Relaxed structures: GaLa on amorphous HfO2

The learned potential PET-MAD made the oxide and the electrode by melting and quenching. DFT then relaxed the atoms toward forces of 0.1 eV/Å.

A periodic stack of oxide and electrode (Ga22Hf42La21O84), relaxed in r2SCAN:
169
Lattice="10.5 0 0 0 10.5 0 0 0 26.2294" pbc="T T T"
Hf 1.778 0.659 0.101
O 8.732 3.112 0.069
O 10.425 10.108 0.174
O 6.758 9.461 0.64
Hf 6.627 7.177 0.751
O 1.149 2.454 1.039
O 10.44 7.82 1.217
O 5.326 5.83 1.417
O 2.956 4.779 1.539
O 4.416 0.079 1.702
O 0.174 4.8 1.727
O 3.284 7.436 1.719
O 8.855 0.635 1.903
O 1.763 10.141 1.949
O 8.068 6.462 2.082
Hf 10.287 9.581 2.328
O 6.583 1.532 2.562
Hf 9.984 6.429 2.606
Hf 1.673 3.602 2.657
O 6.019 8.05 2.659
Hf 6.862 9.951 2.657
Hf 3.414 9.153 2.83
Hf 3.995 5.908 3.033
O 8.52 8.751 3.159
O 2.726 1.96 3.351
Hf 4.798 1.788 3.452
O 4.725 3.823 3.526
O 0.646 7.892 3.606
Hf 8.604 1.847 3.686
O 0.087 2.871 3.842
O 2.243 5.108 4.028
Hf 7.378 7.17 4.023
O 5.067 10.181 3.955
O 10.221 0.284 4.137
O 7.674 3.567 4.152
O 3.557 7.609 4.264
O 5.734 6.011 4.382
O 9.069 6.029 4.449
O 7.687 0.286 4.582
O 2.35 9.93 4.603
Hf 1.41 1.296 4.823
Hf 5.854 4.053 5.255
O 5.505 1.966 5.388
Hf 1.493 8.252 5.373
Hf 9.063 4.235 5.615
O 6.569 8.167 5.606
O 9.093 2.146 5.927
Hf 5.936 10.282 5.854
O 2.157 2.78 5.99
Hf 4.704 7.178 6.015
Hf 2.209 4.784 6.101
O 10.272 8.671 6.216
Hf 9.356 10.436 6.16
O 4.351 5.045 6.327
O 0.25 4.799 6.542
O 2.497 6.89 6.516
O 7.407 4.651 6.612
O 0.829 0.589 6.67
O 4.424 9.126 6.658
O 7.583 10.255 7.133
La 6.929 2.192 7.795
La 0.47 2.622 7.953
La 3.349 0.276 8.134
La 6.406 8.66 8.623
La 3.684 5.72 8.884
La 8.498 5.543 9.015
Ga 4.135 2.703 9.963
Ga 8.814 2.665 10.209
La 0.237 9.772 10.463
Ga 6.395 3.731 10.609
Ga 3.82 9.036 10.609
Ga 8.184 8.034 10.986
La 1.307 3.759 11.247
La 6.518 0.482 11.265
Ga 2.921 0.921 11.516
Ga 2.442 7.104 11.592
La 5.524 6.527 11.793
Ga 10.28 6.747 11.798
Ga 9.496 1.347 12.251
La 8.369 4.465 12.967
Ga 1.077 8.645 13.154
La 4.44 3.293 13.264
La 4.156 9.081 14.017
La 8.493 8.766 14.137
Ga 6.204 0.921 14.294
La 1.195 1.342 14.362
La 1.537 5.763 14.414
Ga 8.547 1.685 14.597
Ga 6.125 6.102 14.71
Ga 1.001 8.745 15.686
Ga 4.075 1.184 15.807
Ga 9.564 3.732 15.755
Ga 8.368 6.065 15.996
Ga 4.122 5.603 16.285
Ga 6.101 10.371 16.632
Ga 3.11 3.326 16.71
La 6.455 3.279 16.762
Ga 3.097 7.841 16.791
La 9.172 10.405 17.087
Ga 0.587 2.684 17.437
La 0.559 5.954 17.515
La 6.04 7.534 18.049
La 2.292 0.089 18.073
O 6.055 2.677 18.943
O 8.367 0.241 19.346
Hf 6.405 0.684 19.482
Hf 4.124 3.072 19.552
O 0.17 5.594 19.786
O 7.691 7.304 19.913
O 5.81 9.318 19.911
O 2.335 2.123 20.111
Hf 0.956 3.662 20.147
O 2.852 4.641 20.081
O 5.124 6.756 20.16
Hf 9.992 0.262 20.415
O 4.542 1.135 20.424
O 1.539 10.108 20.573
O 10.123 2.236 20.896
Hf 9.171 6.407 20.86
O 5.197 4.093 21.079
O 8.355 4.626 21.069
O 9.885 8.648 21.172
Hf 6.344 7.988 21.301
O 6.981 1.578 21.401
Hf 3.969 5.753 21.393
Hf 2.973 0.705 21.537
Hf 1.337 8.439 21.846
Hf 6.946 3.553 21.865
O 2.229 6.693 21.957
O 0.992 3.861 22.216
O 7.181 9.621 22.321
O 9.942 0.368 22.531
O 3.062 9.388 22.516
O 7.964 7.217 22.579
O 10.305 6.387 22.657
O 4.903 7.349 22.699
Hf 10.199 2.382 23.002
O 2.56 1.806 23.087
O 3.445 4.737 23.139
Hf 9.007 9.06 23.185
Hf 6.801 0.827 23.325
O 8.184 2.419 23.49
O 7.171 4.772 23.504
Hf 1.428 5.375 23.513
O 5.577 2.573 23.555
O 0.604 8.771 23.632
O 9.935 4.202 24.111
Hf 8.789 6.038 24.125
Hf 3.681 3.037 24.226
Hf 3.959 8.405 24.152
O 5.214 10.087 24.322
O 8.264 10.458 24.51
O 2.546 6.916 24.833
O 9.1 7.924 24.895
O 0.184 1.783 25.03
Hf 6.901 3.742 25.184
O 2.078 4.114 25.155
O 0.227 6.022 25.361
O 4.939 4.239 25.535
Hf 0.685 8.053 25.549
O 2.461 9.425 25.493
O 5.054 7.41 25.607
O 6.737 1.633 25.729
O 3.59 1.54 25.751
O 7.539 5.672 25.792
Hf 8.9 1.075 26.046
Hf 0.167 3.888 26.047
Hf 5.296 0.357 26.165
Hf 3.781 5.788 26.223

A periodic stack of oxide and electrode (Ga22Hf42La21O84), relaxed in r2SCAN:
169
Lattice="10.5 0 0 0 10.5 0 0 0 25.551" pbc="T T T"
O 0.409 1.135 0.066
O 6.282 9.083 0.209
Hf 7.022 0.46 0.267
Hf 4.896 3.416 0.311
O 8.908 8.116 0.291
O 4.122 1.446 0.438
O 6.688 2.393 0.758
O 0.573 5.965 0.921
Hf 2.168 7.494 0.881
O 3.45 9.173 1.001
O 8.736 0.11 1.239
O 9.163 3.483 1.694
O 3.498 3.491 1.805
Hf 10.137 1.573 1.853
O 6.502 7.074 1.859
Hf 5.137 8.622 1.941
O 5.688 4.43 2.011
O 3.715 6.78 2.048
O 5.851 0.118 2.135
O 1.99 0.854 2.06
O 1.096 8.561 2.14
Hf 9.525 8.709 2.189
Hf 3.886 1.494 2.541
O 9.047 6.709 2.635
Hf 7.228 3.277 2.704
Hf 10.088 5.016 2.714
Hf 3.932 5.085 3.083
O 10.305 0.073 3.207
O 1.631 5.244 3.207
O 8.309 1.609 3.377
O 7.943 8.889 3.352
O 0.336 2.755 3.524
Hf 1.668 9.773 3.721
O 5.775 2.106 3.807
O 8.002 4.775 3.812
O 3.662 10.415 3.801
Hf 7.237 6.868 3.876
Hf 6.978 0.071 3.967
O 5.602 8.587 3.958
O 0.074 8.147 4.204
O 3.317 2.742 4.253
O 5.439 5.747 4.33
O 2.731 8.253 4.747
Hf 1.593 3.651 4.863
Hf 1.369 6.749 4.9
Hf 9.878 1.389 4.979
O 10.425 5.067 4.993
O 2.976 5.319 5.234
O 0.729 10.271 5.518
O 8.514 10.409 5.462
O 8.206 7.249 5.647
Hf 4.342 9.213 5.638
O 5.907 0.182 5.66
Hf 4.694 1.907 5.678
O 8.6 2.693 5.892
Hf 9.661 8.741 6.042
O 0.892 2.332 6.084
O 3.427 0.536 6.264
Hf 8.65 4.64 6.32
Hf 4.771 5.587 6.354
O 5.268 7.604 6.428
O 0.581 7.262 6.577
O 4.625 3.567 6.714
O 6.778 5.19 6.833
La 1.646 0.565 7.744
La 7.834 1.155 7.749
La 6.887 7.461 8.118
La 0.698 6.616 8.744
Ga 9.61 9.38 8.692
Ga 3.555 8.722 8.822
La 5.973 3.647 8.896
Ga 9.482 3.887 8.876
Ga 3.999 6.144 9.113
Ga 5.015 0.442 9.268
Ga 1.129 9.226 10.34
La 2.113 4.033 10.592
Ga 7.014 1.147 10.752
Ga 2.96 0.62 10.89
La 10.216 1.523 10.999
Ga 2.928 7.233 11.239
Ga 5.013 5.258 11.431
La 8.596 8.869 11.604
Ga 0.473 6.795 11.79
La 5.393 8.806 11.863
La 8.714 4.577 11.979
La 4.718 2.308 12.94
Ga 7.542 1.321 13.164
La 1.675 9.279 13.491
Ga 9.794 0.652 13.896
Ga 9.64 7.009 13.974
La 6.598 5.712 14.152
La 2.513 5.89 14.159
Ga 4.388 10.336 14.691
Ga 10.135 4.595 14.868
La 1.774 2.149 15.19
Ga 4.584 7.931 15.168
La 7.536 9.334 15.225
Ga 4.311 3.943 15.789
La 8.043 2.689 16.012
Ga 0.279 7.703 16.136
Ga 10.431 10.311 16.235
Ga 4.889 1.518 16.469
Ga 8.649 5.955 16.647
La 2.833 9.267 17.37
La 5.425 6.242 17.648
La 1.049 4.98 17.788
La 8.563 8.555 18.235
O 8.649 2.752 18.562
O 1.329 2.752 18.811
Hf 3.206 1.994 18.862
O 6.752 10.148 19.015
Hf 6.918 1.783 19.244
O 5.042 2.701 19.193
Hf 8.135 4.914 19.179
O 4.232 8.062 19.405
O 3.446 0.141 19.461
O 4.572 5.371 19.712
O 7.188 6.718 19.675
O 0.126 0.29 19.767
O 1.753 6.008 19.839
O 10.027 4.595 19.886
Hf 10.185 2.25 19.951
Hf 5.175 9.802 20.102
O 6.993 3.743 20.336
O 9.6 7.689 20.291
Hf 3.421 6.708 20.64
O 8.403 1.454 20.839
Hf 5.012 3.794 20.922
O 5.827 1.042 21.037
O 3.245 2.689 21.057
Hf 0.167 6.115 21.138
Hf 10.47 9.403 21.08
O 1.563 8.096 21.325
Hf 7.533 7.412 21.548
O 5.901 8.788 21.717
O 0.501 2.473 21.843
O 3.602 4.986 22.007
O 8.69 5.729 21.956
O 8.649 9.188 21.999
O 6.112 5.912 22.367
Hf 7.193 1.444 22.506
O 1.098 5.144 22.595
O 3.807 7.531 22.572
O 6.042 3.146 22.743
Hf 2.259 3.36 22.694
O 0.414 10.07 22.949
O 8.563 2.861 23.247
Hf 7.513 4.584 23.237
O 10.473 7.382 23.335
Hf 2 8.332 23.34
Hf 10.355 1.793 23.728
Hf 4.414 5.779 23.703
O 7.441 7.954 23.723
Hf 5.311 8.972 23.704
O 2.086 1.659 23.822
O 6.105 0.355 23.899
O 3.429 9.731 23.888
Hf 9.307 8.99 23.997
O 8.612 0.482 24.133
O 0.401 3.608 24.439
O 3.602 4.021 24.391
Hf 0.187 5.552 24.53
O 2.352 6.638 24.548
O 8.622 5.55 24.734
O 6.101 4.969 24.845
O 5.106 7.28 24.867
O 1.245 9.002 25.153
Hf 2.393 0.37 25.41
Hf 7.143 6.916 25.503

A periodic stack of oxide and electrode (Ga22Hf42La21O84), relaxed in r2SCAN:
169
Lattice="10.5 0 0 0 10.5 0 0 0 24.8805" pbc="T T T"
O 6.415 1.038 0.097
O 1.184 0.61 0.154
Hf 1.241 4.347 0.442
O 7.865 3.145 0.728
Hf 5.957 9.705 0.915
O 9.64 6.324 1.082
O 4.731 2.857 1.235
O 7.106 5.641 1.184
O 1.861 6.193 1.207
O 10.351 3.172 1.339
O 7.224 8.156 1.379
O 3.909 0.278 1.515
O 2.023 8.989 1.477
O 4.448 6.345 1.59
Hf 10.396 0.999 1.656
Hf 6.563 2.059 1.867
O 9.885 9.476 1.893
O 2.469 3.884 2.044
Hf 8.657 4.577 2.034
Hf 0.485 7.678 1.979
O 7.306 0.156 2.299
Hf 6.148 6.943 2.636
O 1.612 1.045 2.691
O 5.017 8.767 2.66
Hf 3.463 2.208 2.822
Hf 3.173 5.587 3.066
Hf 3.161 9.484 3.055
O 7.956 2.923 3.211
O 2.265 7.463 3.397
O 5.408 1.742 3.463
O 9.977 5.092 3.537
O 7.279 5.404 3.595
Hf 8.524 9.588 3.552
O 9.738 0.863 3.729
O 10.059 7.755 3.821
O 7.425 7.982 4.025
O 4.196 3.928 4.086
O 4.862 6.386 4.249
O 3.439 0.624 4.366
O 1.87 2.811 4.568
O 1.61 9.477 4.606
Hf 1.052 0.923 4.833
O 2.028 5.455 4.822
Hf 8.638 6.495 4.852
O 7.443 0.372 5.03
Hf 8.316 2.266 5.053
Hf 6.012 4.757 5.119
Hf 5.345 0.894 5.315
Hf 0.274 4.346 5.252
Hf 1.307 7.56 5.284
O 8.657 4.345 5.649
O 6.415 2.834 5.7
O 10.219 2.339 5.752
Hf 3.138 3.652 5.964
O 5.174 9.38 5.965
O 6.88 6.344 6.146
O 10.364 6.261 6.093
Hf 4.995 7.368 6.451
O 2.92 7.593 6.505
O 4.068 1.97 6.561
O 4.53 5.026 6.629
O 1.497 4.126 7.029
La 7.38 9.826 7.339
La 3.322 10.076 7.598
La 10.457 2.609 8.231
La 8.614 6.453 8.218
La 5.699 2.953 8.278
La 2.418 5.969 8.576
Ga 5.544 7.903 9.074
La 0.072 10.024 9.08
Ga 7.974 1.29 9.828
Ga 5.37 0.257 9.895
Ga 8.035 4.046 10.186
Ga 0.048 4.803 10.251
Ga 0.203 7.456 10.539
Ga 4.07 4.456 10.668
Ga 6.186 5.904 10.774
La 2.672 1.765 10.889
La 7.661 8.994 11.359
La 3.712 8.444 11.735
Ga 1.696 5.874 11.859
La 10.002 2.403 12.209
La 6.059 2.432 12.375
La 8.886 5.691 12.893
Ga 5.919 7.007 13.245
La 0.359 9.195 13.445
La 3.755 4.563 13.747
Ga 8.18 0.539 13.766
Ga 2.026 1.766 13.998
Ga 1.256 6.261 14.384
Ga 7.957 8.295 14.481
Ga 5.959 10.117 14.453
Ga 3.29 10.088 14.621
Ga 6.567 5.133 14.794
Ga 10.069 1.222 15.246
Ga 0.432 3.775 15.209
Ga 4.172 2.223 15.637
Ga 1.631 8.287 16.118
La 7.486 2.793 16.165
La 5.492 7.501 16.45
La 9.309 6.319 16.568
Ga 5.039 0.122 16.786
La 2.651 5.075 17.006
La 1.777 0.791 17.23
La 8.372 9.951 17.251
O 8.807 4.211 17.675
O 0.696 6.023 18.397
O 7.025 6.209 18.381
O 4.092 7.069 18.365
Hf 4.59 2.239 18.6
O 6.627 2.776 18.675
O 9.184 8.05 18.704
O 6.38 8.979 18.665
O 3.872 4.119 18.836
O 0.579 2.28 18.89
Hf 0.005 4.161 18.888
O 0.525 9.992 18.902
Hf 0.784 7.965 18.969
Hf 7.551 4.502 19.312
Hf 4.317 9.14 19.251
O 3.197 0.657 19.438
O 8.601 0.728 19.524
Hf 7.454 7.692 19.719
Hf 4.222 5.835 19.962
Hf -0.001 0.869 20.121
O 2.557 8.382 20.076
O 5.183 1.668 20.514
Hf 7.132 1.6 20.557
O 5.774 4.818 20.624
O 5.438 7.452 20.584
O 0.263 4.514 20.934
O 8.135 5.989 20.916
O 2.658 5.639 21.133
O 0.337 7.468 21.126
O 7.761 3.316 21.227
O 4.617 9.775 21.335
Hf 3.456 1.033 21.524
O 1.419 1.921 21.502
O 7.475 8.763 21.478
O 10.117 0.004 21.949
Hf 2.079 8.042 22.022
O 3.667 3.053 22.071
Hf 1.892 4.065 22.115
Hf 9.851 5.975 22.148
Hf 6.781 4.933 22.334
O 7.429 0.817 22.368
Hf 5.562 8.373 22.466
O 2.188 10.031 22.542
O 3.835 7.264 22.663
Hf 8.586 9.605 22.937
O 9.687 2.79 23.17
Hf 0.46 1.355 23.298
O 0.826 5.308 23.422
O 6.233 6.568 23.41
O 9.311 7.749 23.405
O 6.113 3.39 23.456
O 8.452 5.239 23.476
O 3.872 1.003 23.667
Hf 7.888 2.208 23.829
O 1.843 2.9 24.016
O 6.95 9.012 24.009
Hf 4.247 2.94 24.106
O 1.918 8.028 24.094
O 3.367 4.838 24.199
O 9.196 0.605 24.441
O 4.506 8.71 24.624
Hf 2.793 9.948 24.648
Hf 3.446 6.778 24.709
Hf 7.881 6.938 24.697

A periodic stack of oxide and electrode (Ga22Hf42La21O84), relaxed in r2SCAN:
169
Lattice="10.5 0 0 0 10.5 0 0 0 25.0647" pbc="T T T"
O 8.984 8.484 0.309
O 1.076 1.136 0.461
Hf 7.395 7.069 0.486
O 8.794 0.682 0.62
Hf 3.276 7.138 0.598
O 8.649 3.115 0.95
O 9.176 5.96 0.853
O 4.306 5.46 1.019
O 1.523 6.226 1.189
O 2.647 9.019 1.182
O 5.704 2.724 1.275
O 6.901 9.981 1.254
O 5.131 7.814 1.424
O 6.753 5.292 1.478
Hf 4.874 9.871 1.722
O 3.285 0.986 1.83
Hf 7.37 1.613 1.859
O 0.284 9.514 1.992
O 2.621 3.688 2.326
Hf 8.584 4.63 2.306
Hf 8.772 9.291 2.256
O 7.445 7.676 2.546
Hf 4.188 2.61 2.743
Hf 5.366 6.088 2.779
O 5.701 0.859 2.994
Hf 1.775 5.293 3.012
Hf 1.896 10.361 2.953
O 3.374 6.663 3.107
O 10.393 4.46 3.206
O 8.499 0.47 3.31
O 7.772 3.008 3.342
O 3.919 9.504 3.551
O 0.92 1.384 3.67
O 5.113 4.246 3.702
O 7.501 5.52 4.009
O 9.272 8.357 4.154
O 3.793 1.718 4.516
Hf 0.316 2.942 4.707
O 1.336 6.742 4.696
O 5.378 7.072 4.687
Hf 7.394 7.529 4.719
O 1.689 9.283 4.728
Hf 6.672 3.747 4.899
O 2.06 4.187 4.881
Hf 3.314 7.851 4.859
Hf 5.095 0.204 4.988
O 6.83 9.483 5.004
Hf 8.308 0.446 5.315
O 6.675 1.701 5.481
Hf 0.154 8.333 5.581
O 9.432 2.009 5.786
O 10.1 4.574 6.061
O 4.215 9.237 6.103
Hf 1.462 5.405 6.403
O 9.53 9.782 6.473
La 3.276 2.703 6.63
O 7.184 4.547 6.637
O 3.124 6.762 6.63
O 7.885 7.108 6.625
O 0.103 6.983 7.104
Hf 8.913 5.425 7.397
La 5.42 6.276 7.468
La 6.301 2.468 7.921
La 10.319 1.782 8.093
La 3.927 10.086 8.235
La 8.768 8.836 8.656
Ga 1.673 4.037 8.924
La 2.046 7.046 9.088
Ga 4.126 4.196 9.445
Ga 1.289 9.862 9.612
Ga 8.206 3.874 9.652
Ga 5.879 8.311 9.811
Ga 10.299 5.129 10.086
Ga 7.916 1.168 10.229
Ga 5.595 0.207 10.841
Ga 4.691 6.237 10.764
Ga 10.113 0.377 11.041
La 2.49 1.884 11.196
La 7.947 6.492 11.423
Ga 0.175 8.268 11.588
La 5.934 3.179 11.777
La 3.466 8.693 12.126
La 2.153 5.138 12.344
La 9.594 3.031 12.376
La 7.796 10.068 13.157
Ga 5.265 5.993 13.293
Ga 1.017 10.445 13.296
Ga 7.591 4.8 14.045
Ga 4.132 3.67 14.168
Ga 1.271 2.609 14.429
La 0.02 7.62 14.681
Ga 6.475 2.3 14.773
Ga 3.228 6.825 14.804
Ga 7.415 7.255 14.774
La 3.783 0.817 14.93
Ga 5.193 8.457 14.87
Ga 10.278 0.165 15.498
La 9.032 2.995 16.278
La 2.117 4.659 16.587
La 5.723 4.96 16.616
Ga 1.436 1.728 17.01
La 7.074 9.767 16.964
La 2.576 8.93 17.106
O 8.415 1.062 17.873
O 3.982 3.94 18.102
O 7.643 3.917 18.141
O 0.568 8.712 18.445
Hf 10.27 0.101 18.538
Hf 3.911 1.891 18.606
O 3.474 7.479 18.734
O 1.77 5.235 19.014
O 5.748 5.78 18.95
O 6.274 8.954 19.102
Hf 0.236 6.816 19.164
Hf 7.647 2.238 19.318
O 8.688 7.183 19.305
Hf 0.835 3.366 19.458
O 3.623 10.454 19.455
O 5.655 2.064 19.632
Hf 7.622 5.423 19.608
Hf 3.82 5.455 19.585
O 8.913 9.859 19.829
O 9.738 4.939 19.882
O 9.748 2.107 19.957
O 2.419 2.175 19.979
Hf 4.447 8.685 19.975
Hf 7.642 8.5 20.566
O 0.713 0.064 20.718
O 7.596 3.777 20.889
O 1.065 7.239 20.9
O 3.852 4.09 21.024
O 7.585 1.113 21.062
O 4.007 6.825 21.216
O 7.084 6.546 21.269
Hf 2.489 0.662 21.37
O 0.992 3.944 21.496
Hf 9.473 0.499 21.613
O 5.786 8.737 21.641
O 3.25 9.224 21.632
Hf 9.534 4.147 21.849
Hf 6.146 2.058 22.029
O 4.407 1.017 22.185
O 8.479 9.272 22.268
Hf 2.251 7.542 22.391
Hf 2.812 3.989 22.713
Hf 5.655 6.736 22.717
O 9.368 2.334 22.787
O 2.068 2.011 22.866
O 9.538 5.662 23.018
O 4.594 5.133 23.23
Hf 4.801 9.729 23.183
O 6.553 0.467 23.325
O 2.073 5.739 23.391
O 6.574 3.134 23.544
O 10.021 0.068 23.655
O 2.35 10.127 23.703
O 3.99 7.799 23.795
O 0.981 7.813 24.038
O 6.794 5.823 24.126
O 6.538 8.359 24.089
Hf 7.966 9.881 24.185
O 3.751 3.137 24.422
O 0.538 3.837 24.631
Hf 0.26 5.786 24.585
Hf 2.916 1.358 24.719
Hf 9.986 2.147 24.726
Hf 5.559 4.237 24.841
O 4.582 0.144 24.96
Hf 0.785 9.555 24.983

A periodic stack of oxide and electrode (Ga22Hf42La21O84), relaxed in r2SCAN:
169
Lattice="10.5 0 0 0 10.5 0 0 0 25.8515" pbc="T T T"
Hf 0.944 0.735 0.372
Hf 10.205 7.942 0.478
Hf 7.412 0.61 0.618
O 9.355 1.419 0.737
O 5.372 1.565 0.75
O 7.513 4.612 0.657
O 8.611 9.257 1.26
O 0.88 9.402 1.256
O 1.253 6.944 1.416
O 5.974 9.748 1.409
O 9.989 3.903 1.455
O 2.071 4.511 1.468
O 6.634 6.765 1.668
O 3.628 8.752 1.709
O 5.305 4.007 1.86
O 9.346 6.654 1.934
O 0.909 1.533 2.224
O 7.387 2.054 2.231
Hf 0.574 5.289 2.478
Hf 7.957 7.988 2.616
Hf 9.414 2.371 2.696
Hf 6.958 4.9 2.685
Hf 1.946 8.362 2.749
O 3.68 0.714 2.827
Hf 5.245 2.171 2.854
Hf 4.901 9.599 3.182
O 8.614 4.125 3.562
Hf 2.048 1.599 3.822
O 1.098 6.786 3.903
O 6.546 8.7 3.89
O 1.193 9.899 3.883
O 3.643 2.886 4.024
O 0.693 3.307 3.952
O 5.908 0.766 4.214
O 8.935 1.139 4.261
O 7.355 6.285 4.251
O 9.257 8.345 4.316
O 3.578 8.459 4.312
O 6.169 3.705 4.389
Hf 10.037 10.162 5.04
O 0.951 1.258 5.614
Hf 8.113 4.814 5.552
O 10.154 5.092 5.636
Hf 7.378 8.141 5.641
Hf 7.207 1.457 5.726
Hf 4.42 3.871 5.666
Hf 0.127 7.049 5.666
Hf 0.505 3.274 6.079
O 8.018 10.021 6.066
O 8.737 2.898 6.219
O 2.39 3.818 6.223
Hf 3.742 7.651 6.188
O 4.373 5.754 6.388
O 1.895 6.873 6.485
O 8.56 6.778 6.589
O 0.146 8.978 6.575
O 5.699 8.101 6.652
La 1.944 0.075 7.566
O 6.895 1.283 7.693
La 2.333 5.252 8.233
La 6.122 6.02 8.239
La 9.214 8.457 8.616
La 8.696 2.471 8.764
Ga 3.433 8.355 8.947
La 6.099 9.75 8.851
La 5.068 2.647 8.996
Ga 1.504 2.462 9.343
Ga 0.14 0.301 9.922
Ga 1.252 8.183 10.204
Ga 7.215 7.271 10.851
Ga 6.869 4.506 10.977
La 10.027 5.545 11.221
La 4.067 6.544 11.237
Ga 2.228 3.866 11.377
La 3.118 0.304 11.604
Ga 0.035 2.318 11.578
Ga 4.693 3.418 12.183
La 7.237 1.718 12.305
Ga 5.949 9.129 12.309
La 9.14 9.263 12.302
Ga 1.561 8.053 12.741
Ga 0.728 0.614 13.436
Ga 4.085 8.211 13.774
La 6.62 6.056 13.953
Ga 10.219 6.664 14.115
La 2.687 5.149 14.263
La 9.637 3.231 14.377
Ga 4.934 2.812 14.7
Ga 2.352 1.733 15.046
Ga 9.135 0.221 15.066
Ga 8.65 8.203 15.363
La 6.15 10.144 15.486
La 1.603 9.144 15.595
Ga 4.213 7.37 16.167
Ga 7.048 3.345 16.306
Ga 1.163 3.76 16.507
Ga 4.969 4.916 16.662
La 9.004 5.612 17.391
La 3.685 2.294 17.603
La 9.792 1.784 17.903
La 2.448 5.675 18.601
Hf 1.437 9.768 19.03
O 1.614 1.278 19.076
O 8.82 3.857 19.107
O 8.318 7.137 19.232
O 5.323 1.888 19.375
Hf 6.88 3.207 19.424
O 8.02 1.423 19.469
O 0.122 5.602 19.64
O 4.891 7.105 19.607
O 3.441 9.802 19.622
O 1.539 7.861 19.722
O 6.622 9.432 19.665
O 9.987 9.5 19.729
O 2.67 3.821 20.331
Hf 5.153 0.136 20.409
O 6.479 5.089 20.428
Hf 6.707 7.304 20.417
Hf 10.02 7.384 20.373
Hf 3.467 7.912 20.612
Hf 8.323 10.302 20.602
Hf 2.203 1.975 20.887
Hf 9.633 4.199 20.948
O 0.228 2.491 21.205
O 7.712 3.252 21.603
O 8.778 5.996 21.635
O 3.987 1.332 21.671
O 7.863 8.584 21.735
O 4.905 8.925 21.779
O 6.616 0.437 21.885
Hf 2.502 5.106 21.97
O 1.593 0.09 22.196
O 0.064 7.893 22.248
O 9.133 0.639 22.268
Hf 6.451 4.801 22.447
O 0.502 5.04 22.353
O 4.437 5.11 22.438
O 2.751 7.316 22.408
O 6.194 6.89 22.667
O 2.17 2.647 22.934
Hf 0.309 1.485 23.16
Hf 7.564 1.717 23.224
Hf 6.457 9.13 23.176
O 5.712 2.873 23.445
Hf 1.473 8.87 23.381
Hf 9.766 6.314 23.511
O 9.283 2.743 23.629
Hf 3.92 1.738 23.684
Hf 4.217 6.785 23.876
O 4.979 0.049 24.04
O 7.944 5.09 24.029
O 2.662 5.575 24.236
O 0.337 10.323 24.471
O 7.499 10.452 24.467
O 0.605 7.552 24.617
O 3.165 8.476 24.613
O 8.617 7.453 24.93
O 5.699 8.078 24.905
O 10.464 5.05 25.004
O 5.372 5.404 24.954
O 0.767 2.49 25.141
O 7.372 2.394 25.24
O 3.706 3.183 25.173
O 2.853 0.602 25.448
Hf 1.918 4.191 25.412
Hf 9.134 3.582 25.489
Hf 7.012 6.439 25.527
Hf 5.648 3.447 25.761
Hf 4.302 9.691 25.792
